Relaxed point defects in Cu2HgSnTe2S2 (C2)

Each is one defect in a periodic cell, named by the atoms that it adds and removes. Nearby atoms may have rearranged, and its site needn't be the most stable one. Unless it was free, the lattice is the bulk crystal's, which may come from another functional.

Hg in place of one S atom (Cu12Hg7S11Sn6Te12, charge +2), loosely relaxed in r2SCAN+rVV10:
48
Lattice="3.8661 -8.805 5.3031 3.8661 8.805 5.3031 -5.1954 0 10.564" pbc="T T T"
Hg 1.213 1.722 2.031
Cu 1.316 -2.916 3.703
Cu 1.655 3.327 4.149
Te -0.468 -1.303 4.593
Hg 3.664 -5.782 5.043
Hg 3.835 -0.093 5.348
Hg 3.809 5.865 5.441
Te 1.531 -4.297 5.91
Te 1.625 1.513 5.893
Cu -0.254 -0.02 6.844
S 4.599 -1.465 7.391
S -1.886 1.471 7.365
S 4.584 4.388 7.419
Sn 2.524 -8.442 7.809
Sn 2.527 -2.695 7.927
Sn 2.523 3.139 7.961
S 0.446 -1.452 8.457
S 0.473 4.404 8.534
Cu -1.231 2.97 8.925
Cu -1.188 -2.93 8.996
Cu 5.19 -0.05 9.053
Te 3.338 -4.335 10.015
Te -3.04 -1.406 9.987
Te 3.402 1.539 10.025
Hg 1.15 -6.032 10.582
Hg 1.283 -0.193 10.563
Hg 1.291 5.814 10.582
Te -0.868 1.602 11.119
Te -0.98 -4.344 11.169
Te 5.426 -1.434 11.215
Cu -2.234 -0.249 12.084
Cu 3.632 -3.009 12.226
Cu 3.604 2.915 12.223
S 2.006 -1.491 12.693
S 2.006 4.449 12.675
Sn -0.077 -8.582 13.241
Sn -0.048 -2.766 13.223
Sn -0.031 3.199 13.247
S 4.264 1.457 13.792
S -2.014 4.574 13.76
S -2.104 -1.543 13.858
Cu 2.601 0.004 14.276
Te 0.831 -4.349 15.332
Te 0.813 1.54 15.309
Te 2.953 -1.37 16.439
Cu 1.113 -2.853 17.424
Cu 1.059 2.925 17.496
S 1.67 1.402 19.071

Hg in place of one S atom (Cu12Hg7S11Sn6Te12, charge +1, atomic moments summing to 0.8 μB), relaxed in r2SCAN+rVV10:
48
Lattice="3.8661 -8.805 5.3031 3.8661 8.805 5.3031 -5.1954 0 10.564" pbc="T T T"
Hg 1.33 1.775 2.085
Cu 1.313 -2.906 3.71
Cu 1.659 3.359 4.177
Te -0.481 -1.278 4.555
Hg 3.686 -5.855 5.127
Hg 3.8 -0.102 5.353
Hg 3.81 5.909 5.477
Te 1.542 -4.315 5.897
Te 1.605 1.522 5.91
Cu -0.27 -0.043 6.827
S 4.586 -1.481 7.395
S -1.88 1.471 7.366
S 4.597 4.394 7.419
Sn 2.521 -8.328 7.765
Sn 2.521 -2.717 7.937
Sn 2.527 3.159 7.966
S 0.448 -1.46 8.451
S 0.479 4.417 8.534
Cu -1.228 2.979 8.922
Cu -1.192 -2.935 8.986
Cu 5.212 -0.068 9.045
Te 3.312 -4.36 10.025
Te -3.025 -1.394 9.98
Te 3.443 1.548 10.011
Hg 1.138 -6.09 10.536
Hg 1.327 -0.188 10.536
Hg 1.306 5.847 10.583
Te -0.796 1.601 11.1
Te -0.978 -4.355 11.157
Te 5.413 -1.425 11.226
Cu -2.196 -0.235 12.065
Cu 3.629 -3.006 12.22
Cu 3.604 2.917 12.214
S 1.98 -1.51 12.674
S 1.995 4.445 12.673
Sn -0.078 -8.574 13.23
Sn -0.063 -2.775 13.224
Sn -0.037 3.194 13.259
S -2.112 -1.535 13.84
S 4.176 1.428 13.793
S -1.992 4.6 13.8
Cu 2.549 -0.047 14.28
Te 0.822 -4.352 15.327
Te 0.776 1.528 15.309
Te 2.927 -1.385 16.449
Cu 1.093 -2.878 17.442
Cu 1.064 2.918 17.489
S 1.671 1.405 19.072

Hg in place of one Te atom (Cu12Hg7S12Sn6Te11, charge +2), relaxed in r2SCAN+rVV10:
48
Lattice="3.8661 -8.805 5.3031 3.8661 8.805 5.3031 -5.1954 0 10.564" pbc="T T T"
S 0.669 1.452 2.02
Cu 1.388 -2.883 3.637
Cu 1.567 2.754 3.582
Te -0.425 -1.399 4.707
Hg 3.798 -5.876 5.247
Hg 3.821 -0.107 5.296
Te 1.657 -4.256 5.894
Te 1.602 1.583 5.858
Cu -0.168 -0.034 6.904
S 4.631 -1.469 7.367
S -1.804 1.449 7.413
S 4.698 4.389 7.376
Sn 2.503 -8.654 7.913
Sn 2.617 3.166 7.926
Sn 2.637 -2.797 8.056
S 0.563 -1.472 8.49
S 0.52 4.377 8.485
Cu 5.286 0.038 8.902
Cu -1.145 -2.888 8.962
Cu -1.172 2.931 9.004
Te -2.992 -1.392 9.995
Te 3.469 1.548 9.988
Hg 3.609 -4.46 10.244
Hg 1.247 -0.036 10.523
Hg 1.279 5.74 10.629
Hg 1.227 -6.106 10.653
Te -0.836 -4.324 11.105
Te 5.507 -1.443 11.074
Te -0.943 1.548 11.174
Cu -2.8 0.04 12.164
Cu 3.733 2.968 12.173
Cu 3.782 -2.781 12.433
S 2.007 -1.438 12.622
S 2.039 4.405 12.703
Sn -0.047 -8.611 13.237
Sn -0.034 -2.705 13.236
Sn -0.043 3.164 13.232
S -2.107 -1.449 13.743
S 4.362 1.485 13.782
S -2.15 4.41 13.792
Cu 2.69 -0.005 14.268
Te 0.864 -4.334 15.281
Te 0.845 1.508 15.271
Hg -1.297 5.773 15.887
Te 2.957 -1.413 16.448
Cu 1.171 2.925 17.405
Cu 1.117 -2.925 17.461
S 1.785 1.482 19.057

Hg in place of one Te atom (Cu12Hg7S12Sn6Te11, charge -2), loosely relaxed in r2SCAN+rVV10:
48
Lattice="3.8661 -8.805 5.3031 3.8661 8.805 5.3031 -5.1954 0 10.564" pbc="T T T"
S 0.855 1.557 2.104
Cu 1.372 -2.906 3.668
Cu 1.721 2.813 3.69
Te -0.462 -1.293 4.531
Hg 3.823 -0.091 5.298
Hg 3.78 -5.944 5.377
Hg 3.901 5.753 5.417
Te 1.636 -4.268 5.859
Te 1.634 1.565 5.89
Cu -0.256 0.01 6.792
S 4.561 -1.46 7.278
S -1.905 1.465 7.379
S 4.754 4.338 7.398
Sn 2.602 3.193 7.948
Sn 2.605 -2.88 8.16
S 0.426 -1.502 8.34
S 0.464 4.334 8.646
Cu -1.218 -2.926 9.021
Cu 5.237 -0.091 8.954
Cu -1.277 2.9 8.998
Te -3.043 -1.383 10.022
Te 3.473 1.512 9.996
Hg 1.25 -0.142 10.309
Hg 1.671 -5.804 10.376
Hg 3.92 -4.303 10.382
Hg 1.357 5.85 10.654
Te 5.305 -1.806 10.987
Te -0.829 -4.395 11.139
Te -0.863 1.529 11.156
Cu -2.715 0.069 12.167
Cu 3.724 2.936 12.173
S 1.933 -1.404 12.633
Cu 3.654 -2.801 12.679
S 2.051 4.406 12.699
Sn 6.334 0.285 12.907
Sn -0.039 -8.597 13.234
Sn -0.093 -2.707 13.215
Sn -0.022 3.175 13.221
S -2.144 -1.441 13.751
S 4.309 1.514 13.825
S -2.084 4.474 13.766
Cu 2.7 -0.004 14.253
Te 0.809 -4.316 15.273
Te 0.836 1.528 15.268
Te 2.944 -1.404 16.46
Cu 1.06 -2.911 17.459
Cu 1.24 2.862 17.472
S 1.753 1.395 19.134

Hg in place of one Te atom (Cu12Hg7S12Sn6Te11, charge -4), loosely relaxed in r2SCAN+rVV10:
48
Lattice="3.8661 -8.805 5.3031 3.8661 8.805 5.3031 -5.1954 0 10.564" pbc="T T T"
S 0.941 1.443 2.057
Cu 1.384 -2.92 3.652
Cu 1.355 2.655 3.828
Te -0.428 -1.269 4.498
Hg 3.755 5.674 5.163
Te 1.832 -4.278 5.809
Te 1.594 1.483 6.015
Cu -0.3 -0.085 6.845
S 4.547 -1.298 7.142
S 4.738 4.402 7.323
S -1.884 1.443 7.401
Sn 2.623 3.239 7.94
Sn 2.699 -2.774 8.078
S 0.489 -1.497 8.416
S 0.51 4.357 8.682
Cu 5.229 -0.052 8.899
Cu -1.147 -2.983 9.035
Cu -1.162 2.817 9.056
Te -3.048 -1.486 10.013
Te 3.514 1.548 9.971
Hg 3.829 -4.161 10.333
Hg 1.734 -5.829 10.368
Hg 1.204 -0.022 10.361
Hg 1.488 5.819 10.799
Te 5.204 -1.726 11.011
Te -0.766 -4.401 11.191
Te -0.794 1.614 11.302
Cu -2.603 -0.015 12.111
Cu 4.031 2.815 12.168
S 2.451 4.361 12.639
Cu 3.622 -2.836 12.681
S 1.958 -1.355 12.689
Sn 6.356 0.284 12.86
Sn -0.026 -8.619 13.248
Sn -0.034 -2.703 13.22
Sn -0.05 3.772 13.179
S -2.103 -1.469 13.756
S 4.356 1.446 13.921
S -2.739 4.449 13.869
Cu 2.627 0.033 14.365
Te 0.831 1.75 15.151
Te 0.939 -4.308 15.258
Hg -1.301 0.145 15.662
Hg -1.226 -5.957 15.944
Te 2.962 -1.459 16.513
Cu 0.942 -2.892 17.466
Cu 1.218 2.88 17.462
S 1.781 1.414 19.126

Hg in place of one Te atom (Cu12Hg7S12Sn6Te11, charge -1, atomic moments summing to 0.7 μB), relaxed in r2SCAN+rVV10:
48
Lattice="3.8661 -8.805 5.3031 3.8661 8.805 5.3031 -5.1954 0 10.564" pbc="T T T"
S 0.763 1.511 2.049
Cu 1.418 -2.93 3.677
Cu 1.645 2.778 3.656
Te -0.419 -1.359 4.613
Hg 3.778 -5.903 5.298
Hg 3.821 -0.147 5.33
Hg 3.88 5.753 5.349
Te 1.655 -4.258 5.885
Te 1.647 1.537 5.875
Cu -0.242 0.001 6.823
S 4.586 -1.468 7.335
S -1.87 1.474 7.391
S 4.723 4.37 7.376
Sn 2.492 -8.574 7.799
Sn 2.603 3.184 7.918
Sn 2.616 -2.888 8.202
S 0.44 -1.505 8.358
S 0.513 4.377 8.608
Cu -1.209 -2.931 9.008
Cu 5.25 -0.036 8.957
Cu -1.205 2.931 8.987
Te -3.037 -1.394 9.999
Te 3.451 1.532 9.974
Hg 1.226 -0.117 10.32
Hg 3.873 -4.374 10.439
Hg 1.554 -5.853 10.455
Hg 1.327 5.813 10.693
Te -0.837 -4.365 11.132
Te 5.411 -1.578 11.088
Te -0.899 1.545 11.157
Cu 3.731 2.933 12.142
Cu -2.753 0.062 12.153
Cu 3.706 -2.781 12.592
S 1.958 -1.407 12.602
S 2.055 4.379 12.711
Sn -0.033 -8.581 13.224
Sn -0.067 -2.698 13.2
Sn -0.043 3.169 13.228
S -2.129 -1.445 13.732
S 4.324 1.5 13.787
S -2.143 4.439 13.757
Cu 2.696 -0.008 14.243
Te 0.838 -4.316 15.26
Te 0.825 1.503 15.254
Te 2.949 -1.394 16.455
Cu 1.067 -2.915 17.449
Cu 1.187 2.88 17.423
S 1.758 1.432 19.09

Hg in place of one Te atom (Cu12Hg7S12Sn6Te11, charge -3, atomic moments summing to 0.7 μB), loosely relaxed in r2SCAN+rVV10:
48
Lattice="3.8661 -8.805 5.3031 3.8661 8.805 5.3031 -5.1954 0 10.564" pbc="T T T"
S 0.865 1.569 2.138
Cu 1.419 -2.868 3.691
Cu 1.761 2.801 3.732
Te -0.487 -1.305 4.512
Hg 3.698 -5.988 5.418
Hg 3.825 -0.034 5.358
Hg 3.924 5.66 5.538
Te 1.615 -4.251 5.884
Te 1.682 1.613 5.972
Cu -0.244 0.036 6.748
S 4.554 -1.478 7.301
S -1.934 1.43 7.383
S 5.054 4.355 7.397
Sn 2.641 3.461 7.99
Sn 2.581 -2.879 8.189
S 0.407 -1.487 8.31
S 0.182 4.33 8.626
Cu -1.228 -2.919 8.998
Cu 5.235 -0.111 8.977
Cu -1.471 2.865 9.042
Te -3.057 -1.407 10.046
Te 3.494 1.538 9.974
Hg 1.266 -0.057 10.207
Hg 1.736 -5.916 10.333
Hg 3.914 -4.356 10.399
Hg 1.329 5.76 10.473
Te 5.303 -1.895 10.975
Te -0.668 -4.369 11.091
Te -0.877 1.533 11.166
Cu -2.722 0.075 12.178
Cu 3.705 2.935 12.174
S 1.872 -1.337 12.596
Cu 3.558 -2.757 12.658
S 2.031 4.423 12.661
Sn 6.341 0.263 12.873
Sn -0.04 -8.665 13.233
Sn -0.1 -2.693 13.201
Sn -0.014 3.175 13.215
S -2.107 -1.391 13.781
S 4.312 1.498 13.818
S -2.059 4.475 13.783
Cu 2.692 -0.015 14.248
Te 0.672 -4.305 15.303
Te 0.865 1.541 15.265
Te 2.943 -1.44 16.447
Cu 1.44 2.838 17.446
Cu 1.058 -2.923 17.476
S 1.776 1.357 19.132

Hg in place of one Sn atom (Cu12Hg7S12Sn5Te12, charge -2), loosely relaxed in r2SCAN+rVV10:
48
Lattice="3.8661 -8.805 5.3031 3.8661 8.805 5.3031 -5.1954 0 10.564" pbc="T T T"
S 0.908 1.467 2.14
Cu 1.417 -2.939 3.736
Cu 1.457 2.978 3.707
Te -0.365 -1.381 4.739
Hg 3.804 -0.121 5.31
Hg 3.802 5.845 5.348
Hg 3.899 -6.111 5.458
Te 1.721 -4.381 5.879
Te 1.648 1.556 5.892
Cu -0.165 -0.01 6.911
S 4.619 -1.478 7.38
S -1.827 1.489 7.373
S 4.65 4.421 7.398
Hg 2.569 -8.57 7.937
Sn 2.568 -2.748 7.945
Sn 2.57 3.193 7.943
S 0.519 -1.478 8.514
S 0.491 4.423 8.494
Cu -1.179 -2.929 8.989
Cu 5.293 -0.006 8.98
Cu -1.179 2.953 8.986
Te 3.41 -4.376 10.01
Te -3.001 -1.386 9.983
Te 3.483 1.562 9.989
Hg 1.232 -6.103 10.435
Hg 1.344 5.842 10.549
Hg 1.333 -0.119 10.586
Te 5.504 -1.389 11.142
Te -0.849 1.538 11.146
Te -0.899 -4.346 11.16
Cu 3.718 -2.943 12.154
Cu -2.68 -0.007 12.164
Cu 3.679 2.967 12.183
S 2.04 -1.485 12.689
S 2.009 4.431 12.68
Sn -0.026 -8.563 13.224
Sn -0.027 -2.726 13.227
Sn -0.029 3.166 13.228
S -2.095 -1.488 13.769
S 4.235 1.463 13.755
S -2.064 4.432 13.782
Cu 2.626 -0.009 14.295
Te 0.833 -4.345 15.293
Te 0.792 1.538 15.306
Te 2.945 -1.396 16.47
Cu 1.117 -2.935 17.468
Cu 1.117 2.941 17.471
S 1.772 1.481 19.084

Sn in place of one S atom (Cu12Hg6S11Sn7Te12, charge -2), loosely relaxed in r2SCAN+rVV10:
48
Lattice="3.8661 -8.805 5.3031 3.8661 8.805 5.3031 -5.1954 0 10.564" pbc="T T T"
Sn 1.221 1.481 2.249
Cu 1.395 -2.908 3.726
Cu 1.53 3.331 3.882
Te -0.512 -1.419 4.655
Hg 3.75 -0.11 5.316
Hg 3.792 -6.359 5.422
Hg 3.917 5.94 5.514
Te 1.687 -4.368 5.846
Te 1.637 1.655 5.839
Cu -0.161 0.01 6.783
S -1.839 1.468 7.349
S 4.601 -1.501 7.364
S 4.618 4.406 7.451
Sn 2.561 -8.396 7.923
Sn 2.552 -2.775 7.901
Sn 2.541 3.135 7.995
S 0.519 -1.444 8.41
S 0.459 4.397 8.509
Cu -1.096 -2.967 8.871
Cu 5.279 -0.059 8.967
Cu -1.208 2.931 8.957
Te -2.91 -1.447 9.864
Te 3.515 1.516 10.029
Te 3.358 -4.262 10.103
Hg 1.235 -6.068 10.491
Hg 1.352 -0.179 10.535
Hg 1.245 5.768 10.597
Te -0.899 -4.303 11.12
Te -0.802 1.52 11.108
Te 5.507 -1.37 11.217
Cu -2.418 -0.289 12.044
Cu 3.732 2.93 12.203
Cu 3.708 -2.878 12.275
S 2.018 4.352 12.645
S 1.997 -1.451 12.7
Sn -0.069 -8.551 13.209
Sn -0.074 3.187 13.216
Sn 0.042 -2.838 13.29
S -2.01 -1.587 13.789
S 4.195 1.409 13.809
S -1.955 4.646 13.859
Cu 2.527 -0.021 14.345
Te 0.801 -4.44 15.336
Te 0.73 1.563 15.291
Te 2.906 -1.404 16.464
Cu 1.092 -2.955 17.426
Cu 1.095 3.004 17.401
S 1.677 1.45 18.937

Sn in place of one S atom (Cu12Hg6S11Sn7Te12, charge -1, atomic moments summing to 0.6 μB), loosely relaxed in r2SCAN+rVV10:
48
Lattice="3.8661 -8.805 5.3031 3.8661 8.805 5.3031 -5.1954 0 10.564" pbc="T T T"
Sn 1.217 1.54 2.247
Cu 1.376 -2.909 3.728
Cu 1.624 3.316 4.015
Te -0.514 -1.421 4.675
Hg 3.798 -0.112 5.34
Hg 3.828 -6.374 5.373
Hg 3.881 5.922 5.492
Te 1.71 -4.386 5.832
Te 1.652 1.591 5.924
Cu -0.206 -0.013 6.821
S 4.59 -1.503 7.392
S -1.848 1.477 7.37
S 4.621 4.409 7.431
Sn 2.559 -8.439 7.921
Sn 2.535 -2.777 7.887
Sn 2.549 3.171 8.007
S 0.493 -1.472 8.428
S 0.465 4.409 8.504
Cu -1.151 -2.949 8.937
Cu -1.232 2.977 8.948
Cu 5.264 -0.039 8.979
Te -2.969 -1.394 9.917
Te 3.349 -4.329 10.037
Te 3.484 1.529 10.02
Hg 1.204 -6.098 10.518
Hg 1.347 -0.199 10.511
Hg 1.238 5.766 10.613
Te -0.908 -4.323 11.131
Te -0.772 1.574 11.085
Te 5.484 -1.374 11.209
Cu -2.288 -0.223 12.063
Cu 3.701 -2.938 12.211
Cu 3.725 2.944 12.185
S 2.013 -1.48 12.653
S 2.033 4.379 12.674
Sn -0.08 -8.553 13.191
Sn 0.017 -2.795 13.246
Sn -0.039 3.181 13.236
S -2.038 -1.562 13.812
S 4.222 1.416 13.783
S -1.955 4.626 13.812
Cu 2.577 -0.049 14.293
Te 0.779 -4.383 15.288
Te 0.775 1.53 15.284
Te 2.897 -1.409 16.451
Cu 1.071 -2.947 17.412
Cu 1.088 2.989 17.398
S 1.671 1.451 18.947

Sn in place of one Te atom (Cu12Hg6S12Sn7Te11, charge -2), loosely relaxed in r2SCAN+rVV10:
48
Lattice="3.8661 -8.805 5.3031 3.8661 8.805 5.3031 -5.1954 0 10.564" pbc="T T T"
S 0.869 1.469 2.055
Cu 1.383 -2.922 3.684
Cu 1.41 2.899 3.674
Te -0.439 -1.336 4.605
Hg 3.864 -5.951 5.339
Hg 3.797 5.731 5.288
Te 1.727 -4.261 5.882
Te 1.64 1.513 5.895
Cu -0.246 -0.006 6.84
S 4.611 -1.446 7.308
S -1.894 1.461 7.367
S 4.633 4.389 7.396
Sn 2.547 -8.515 7.793
Sn 2.564 3.146 7.953
Sn 2.633 -2.781 8.109
S 0.486 -1.469 8.41
S 0.489 4.351 8.597
Cu -1.154 -2.934 8.989
Cu 5.257 -0.076 8.998
Cu -1.202 2.865 9.001
Te -3.055 -1.456 9.97
Te 3.471 1.523 10.001
Sn 3.768 -4.277 10.149
Hg 1.544 -5.729 10.44
Hg 1.25 -0.14 10.469
Hg 1.327 5.787 10.652
Te -0.919 -4.359 11.17
Te 5.389 -1.546 11.182
Te -0.872 1.525 11.193
Cu -2.712 -0.04 12.118
Cu 3.839 2.891 12.168
Cu 3.609 -2.973 12.368
S 1.985 -1.428 12.696
S 2.209 4.402 12.655
Sn -0.043 -8.585 13.233
Sn -0.052 -2.729 13.202
Sn 0.023 3.295 13.187
S -2.112 -1.479 13.757
S 4.354 1.471 13.843
S -2.179 4.365 13.757
Cu 2.644 0.051 14.298
Te 0.873 -4.33 15.272
Te 0.798 1.604 15.277
Hg -1.35 -0.098 15.828
Te 2.952 -1.399 16.46
Cu 1.099 -2.928 17.476
Cu 1.124 2.91 17.501
S 1.742 1.426 19.116

Sn in place of one Te atom (Cu12Hg6S12Sn7Te11, charge -1, atomic moments summing to 0.7 μB), loosely relaxed in r2SCAN+rVV10:
48
Lattice="3.8661 -8.805 5.3031 3.8661 8.805 5.3031 -5.1954 0 10.564" pbc="T T T"
S 0.798 1.499 2.075
Cu 1.39 -2.933 3.673
Cu 1.529 2.862 3.699
Te -0.426 -1.355 4.63
Hg 3.833 -5.937 5.3
Hg 3.835 5.749 5.311
Te 1.697 -4.269 5.882
Te 1.652 1.508 5.902
Cu -0.235 -0.011 6.859
S 4.587 -1.446 7.319
S -1.891 1.457 7.354
S 4.646 4.378 7.384
Sn 2.53 -8.525 7.873
Sn 2.57 3.157 7.952
Sn 2.628 -2.822 8.111
S 0.486 -1.501 8.413
S 0.48 4.352 8.581
Cu -1.183 -2.936 8.991
Cu 5.253 -0.058 8.983
Cu -1.218 2.874 8.983
Te -3.042 -1.42 9.986
Te 3.461 1.529 10.002
Sn 3.795 -4.296 10.186
Hg 1.552 -5.719 10.433
Hg 1.247 -0.128 10.438
Hg 1.3 5.807 10.636
Te -0.919 -4.37 11.156
Te 5.459 -1.466 11.189
Te -0.902 1.523 11.168
Cu -2.756 0.006 12.142
Cu 3.784 2.929 12.173
Cu 3.685 -2.902 12.407
S 1.978 -1.442 12.649
S 2.108 4.399 12.668
Sn -0.036 -8.586 13.225
Sn -0.065 -2.728 13.198
Sn 0.012 3.193 13.189
S -2.124 -1.467 13.749
S -2.103 4.394 13.749
S 4.333 1.485 13.82
Cu 2.686 -0.006 14.269
Te 0.858 -4.329 15.273
Te 0.85 1.552 15.274
Hg -1.33 -0.108 15.822
Te 2.935 -1.407 16.464
Cu 1.072 -2.925 17.476
Cu 1.137 2.901 17.494
S 1.748 1.423 19.107

Sn in place of one Cu atom (Cu11Hg6S12Sn7Te12, charge +3), loosely relaxed in r2SCAN+rVV10:
48
Lattice="3.8661 -8.805 5.3031 3.8661 8.805 5.3031 -5.1954 0 10.564" pbc="T T T"
S 0.683 1.567 2.114
Cu 1.378 -2.933 3.687
Cu 1.433 2.97 3.721
Te -0.404 -1.4 4.729
Hg 3.713 5.642 5.446
Hg 3.891 0.05 5.537
Te 1.625 -4.331 5.865
Te 1.632 1.556 5.883
Cu -0.157 -0.003 6.896
S 4.64 -1.494 7.419
S -1.808 1.475 7.371
S 4.647 4.352 7.419
Sn 2.571 -2.734 7.923
Sn 2.479 -8.656 7.986
Sn 2.549 3.144 7.968
S 0.496 -1.486 8.472
S 0.501 4.41 8.51
Cu -1.217 2.997 8.908
Cu -1.081 -3.014 8.995
Cu 5.247 -0.003 9.001
Te -3.101 -1.543 9.794
Te 3.449 -4.337 10.007
Te 3.456 1.55 10.033
Hg 1.458 -0.31 10.505
Hg 1.275 -5.96 10.585
Hg 1.268 5.766 10.584
Te -0.656 1.649 11.087
Te -0.948 -4.371 11.183
Te 5.513 -1.394 11.159
Sn -2.684 0.018 12.035
Cu 3.731 -2.964 12.189
Cu 3.678 2.938 12.213
S 2.076 -1.484 12.686
S 2.02 4.412 12.687
Sn -0.056 -8.485 13.128
Sn 0.053 -2.773 13.198
Sn -0.024 3.23 13.371
S 4.365 1.49 13.803
S -2.12 4.433 13.78
S -2.068 -1.522 13.896
Cu 2.739 -0.01 14.255
Te 0.879 -4.313 15.325
Te 0.905 1.493 15.293
Hg -1.381 -5.837 15.7
Te 2.947 -1.399 16.44
Cu 1.14 -2.907 17.48
Cu 1.106 2.878 17.477
S 1.732 1.441 19.1

Sn in place of one Cu atom (Cu11Hg6S12Sn7Te12, charge +1), loosely relaxed in r2SCAN+rVV10:
48
Lattice="3.8661 -8.805 5.3031 3.8661 8.805 5.3031 -5.1954 0 10.564" pbc="T T T"
Cu 1.389 -2.998 3.663
Cu 1.361 3.011 3.748
Te -0.347 -1.322 4.585
Hg 3.904 -0.125 5.41
Te 1.678 1.51 5.83
Te 1.511 -4.304 5.885
Cu -0.132 -0.038 6.848
S 4.097 -6.763 7.338
S -1.794 1.442 7.309
S 4.656 4.382 7.346
S 4.672 -1.515 7.441
Sn 2.436 -8.452 7.94
Sn 2.591 -2.755 7.92
Sn 2.604 3.125 7.896
S 0.526 -1.488 8.46
S 0.562 4.358 8.515
Cu -1.101 -2.992 8.946
Cu -1.088 2.852 8.917
Cu 5.274 -0.019 9.034
Te -2.932 -1.39 9.953
Te 3.451 1.532 9.993
Te 3.431 -4.248 10.097
Hg 1.288 -5.967 10.517
Hg 1.341 5.844 10.52
Hg 1.37 -0.253 10.559
Te -0.913 -4.359 11.146
Te -0.812 1.478 11.142
Te 5.585 -1.389 11.204
Cu 3.618 2.909 12.196
Cu 3.797 -2.928 12.272
Sn -2.999 0.107 12.593
S 1.987 4.426 12.643
S 2.109 -1.478 12.705
Sn -0.003 -8.554 13.196
Sn 0.195 -2.903 13.213
Sn -0.042 3.165 13.234
S 4.218 1.47 13.825
S -2.102 4.389 13.809
S -1.815 -1.883 14.104
Cu 2.619 -0.04 14.354
Te 1.006 -4.448 15.341
Te 0.826 1.538 15.283
Hg -1.464 -5.673 15.487
Hg -1.292 5.804 15.859
Te 2.965 -1.432 16.487
Cu 1.122 2.914 17.436
Cu 1.14 -2.969 17.492
S 1.744 1.421 19.02

Sn in place of one Cu atom (Cu11Hg6S12Sn7Te12, charge +2, atomic moments summing to 0.7 μB), loosely relaxed in r2SCAN+rVV10:
48
Lattice="3.8661 -8.805 5.3031 3.8661 8.805 5.3031 -5.1954 0 10.564" pbc="T T T"
S 0.441 1.822 2.103
Cu 1.4 -2.991 3.7
Cu 1.38 3.023 3.763
Te -0.365 -1.366 4.653
Hg 3.839 5.743 5.363
Hg 3.891 -0.026 5.485
Te 1.561 -4.343 5.907
Te 1.655 1.544 5.864
Cu -0.149 -0.008 6.852
S -1.804 1.468 7.33
S 4.66 -1.505 7.43
S 4.652 4.375 7.383
Sn 2.584 -2.737 7.922
Sn 2.579 3.145 7.935
Sn 2.452 -8.556 7.974
S 0.522 -1.467 8.449
S 0.541 4.402 8.517
Cu -1.043 -3.022 8.913
Cu -1.137 2.936 8.896
Cu 5.273 -0.009 9.008
Te -2.984 -1.494 9.812
Te 3.45 1.526 10.001
Te 3.425 -4.271 10.065
Hg 1.4 -0.287 10.546
Hg 1.268 -5.947 10.553
Hg 1.303 5.82 10.577
Te -0.744 1.557 11.098
Te -0.939 -4.336 11.155
Te 5.564 -1.385 11.183
Cu 3.773 -2.932 12.237
Cu 3.634 2.884 12.201
Sn -2.853 0.012 12.27
S 1.998 4.389 12.648
S 2.085 -1.483 12.703
Sn -0.036 -8.513 13.147
Sn 0.118 -2.846 13.212
Sn -0.049 3.182 13.292
S 4.285 1.471 13.831
S -2.115 4.413 13.801
S -1.917 -1.727 14.06
Cu 2.667 -0.026 14.314
Te 0.94 -4.386 15.326
Te 0.86 1.527 15.29
Hg -1.426 -5.765 15.615
Te 2.94 -1.418 16.462
Cu 1.134 -2.951 17.485
Cu 1.119 2.912 17.454
S 1.739 1.445 19.055

Sn in place of one Hg atom (Cu12Hg5S12Sn7Te12, charge +2), loosely relaxed in r2SCAN+rVV10:
48
Lattice="3.8661 -8.805 5.3031 3.8661 8.805 5.3031 -5.1954 0 10.564" pbc="T T T"
S 0.759 1.488 2.075
Cu 1.408 -2.925 3.69
Cu 1.464 2.945 3.678
Te -0.408 -1.402 4.728
Hg 3.868 -0.077 5.304
Hg 3.868 5.754 5.309
Te 1.721 -4.329 5.87
Te 1.663 1.534 5.856
Cu -0.151 -0.003 6.901
S 4.678 -1.434 7.389
S -1.816 1.472 7.384
S 4.608 4.396 7.408
Sn 2.505 -8.651 7.94
Sn 2.539 3.144 7.935
Sn 2.626 -2.664 7.991
S 0.507 -1.492 8.473
S 0.48 4.398 8.492
Cu -1.165 -2.942 8.989
Cu 5.297 0.034 9.02
Cu -1.185 2.933 9.006
Te 3.47 -4.36 10.009
Te -2.998 -1.422 10.01
Te 3.433 1.542 9.982
Hg 1.269 -5.983 10.588
Hg 1.273 -0.131 10.591
Hg 1.266 5.721 10.59
Te -0.925 -4.353 11.164
Te 5.542 -1.42 11.165
Te -0.899 1.535 11.172
Cu 3.71 -2.951 12.183
Cu -2.757 0.027 12.153
Cu 3.722 2.925 12.156
S 2.042 -1.495 12.703
S 2.07 4.406 12.681
Sn 0.04 -8.642 13.229
Sn -0.079 -2.669 13.172
Sn 0.011 3.147 13.239
S -2.128 -1.439 13.78
S 4.363 1.47 13.784
S -2.056 4.399 13.766
Cu 2.696 0.001 14.269
Te 0.813 -4.335 15.308
Te 0.876 1.531 15.309
Sn -1.317 -6.051 15.868
Te 2.949 -1.396 16.444
Cu 1.132 -2.927 17.481
Cu 1.086 2.937 17.49
S 1.785 1.488 19.1
